Relaxed structures: Pm-3m Sr3SnO(100) on Fm-3m Pb(100)

1 cell of Sr3SnO(100) on 2 of Pb(100), with [001] along [001]; the film is strained by −3.3% and −3.3% in the plane and +2.2% along its normal. The learned potential PET-MAD placed the film on the substrate, for up to three pairs of terminations. DFT then relaxed up to 6 Å on each side of the interface, with the rest of the substrate held and the rest of the film rigid, and the same atoms of each slab alone.

The interface (3 O, 10 Pb, 3 Sn and 9 Sr atoms), relaxed in r2SCAN+rVV10:
25
Lattice="3.5091 3.5091 0 -3.5091 3.5091 0 0 0 40.32" pbc="T T F"
Pb -0.002 3.505 7.058
Pb -0.002 7.014 7.058
Pb 1.749 1.749 9.428
Pb 1.749 5.258 9.428
Pb 0 0 11.991
Pb 0 3.509 11.991
Pb 1.751 1.752 14.557
Pb 1.751 5.263 14.558
Pb -0.019 3.498 16.897
Pb 3.484 3.496 16.991
Sr 1.721 1.736 19.721
Sr 1.72 5.245 19.717
O -0.036 3.49 19.987
Sn 3.473 3.49 22.342
Sr -0.036 3.49 22.389
Sr 1.718 1.735 24.99
O -0.036 3.49 24.99
Sr 1.718 5.244 24.99
Sr -0.036 3.49 27.612
Sn 3.473 3.49 27.612
O -0.038 3.486 30.231
Sr 1.715 1.733 30.289
Sr 1.717 5.242 30.293
Sn 3.469 3.484 32.776
Sr -0.038 3.486 33.206

The strained slab of Pm-3m Sr3SnO(100) alone (3 O, 3 Sn and 9 Sr atoms), relaxed in r2SCAN+rVV10:
15
Lattice="3.5091 3.5091 0 -3.5091 3.5091 0 0 0 26.88" pbc="T T F"
Sr 1.711 1.727 6.719
Sr 1.712 5.236 6.724
O -0.043 3.481 6.897
Sn 3.467 3.482 9.299
Sr -0.042 3.483 9.369
Sr 1.713 1.73 11.984
O -0.042 3.484 11.984
Sr 1.713 5.239 11.984
Sr -0.042 3.484 14.606
Sn 3.467 3.484 14.606
O -0.044 3.481 17.226
Sr 1.709 1.728 17.283
Sr 1.711 5.236 17.287
Sn 3.464 3.479 19.77
Sr -0.044 3.481 20.2

The interface (3 O, 10 Pb, 3 Sn and 9 Sr atoms), relaxed in r2SCAN+rVV10:
25
Lattice="3.5091 3.5091 0 -3.5091 3.5091 0 0 0 40.32" pbc="T T F"
Pb -0.002 3.505 7.362
Pb -0.002 7.014 7.362
Pb 1.749 1.749 9.732
Pb 1.749 5.258 9.732
Pb 0 0 12.295
Pb 0 3.509 12.295
Pb 1.701 1.752 14.803
Pb 1.643 5.268 14.804
Pb 0.006 0.1 17.258
Pb 0.018 3.399 17.263
Sr 1.511 5.269 19.703
Sn 1.488 1.759 19.901
Sr -0.288 3.52 22.402
Sr 3.221 3.511 22.406
O 1.471 5.27 22.407
Sn 1.467 1.761 25.003
Sr 1.467 5.27 25.003
Sr -0.287 3.515 27.626
Sr 3.222 3.515 27.626
O 1.467 5.27 27.626
Sn 1.469 1.761 30.331
Sr 1.466 5.268 30.255
O 1.463 5.265 32.726
Sr -0.29 3.507 32.918
Sr 3.214 3.508 32.92

The strained slab of Pm-3m Sr3SnO(100) alone (3 O, 3 Sn and 9 Sr atoms), relaxed in r2SCAN+rVV10:
15
Lattice="3.5091 3.5091 0 -3.5091 3.5091 0 0 0 26.88" pbc="T T F"
Sr 1.424 5.274 6.782
Sn 1.424 1.765 7.247
Sr -0.33 3.52 9.639
Sr 3.179 3.519 9.639
O 1.424 5.274 9.692
Sn 1.424 1.765 12.276
Sr 1.424 5.274 12.276
Sr -0.331 3.519 14.899
Sr 3.179 3.519 14.899
O 1.424 5.274 14.899
Sr 1.423 5.271 17.529
Sn 1.426 1.764 17.604
O 1.42 5.269 19.999
Sr -0.333 3.511 20.192
Sr 3.171 3.512 20.193
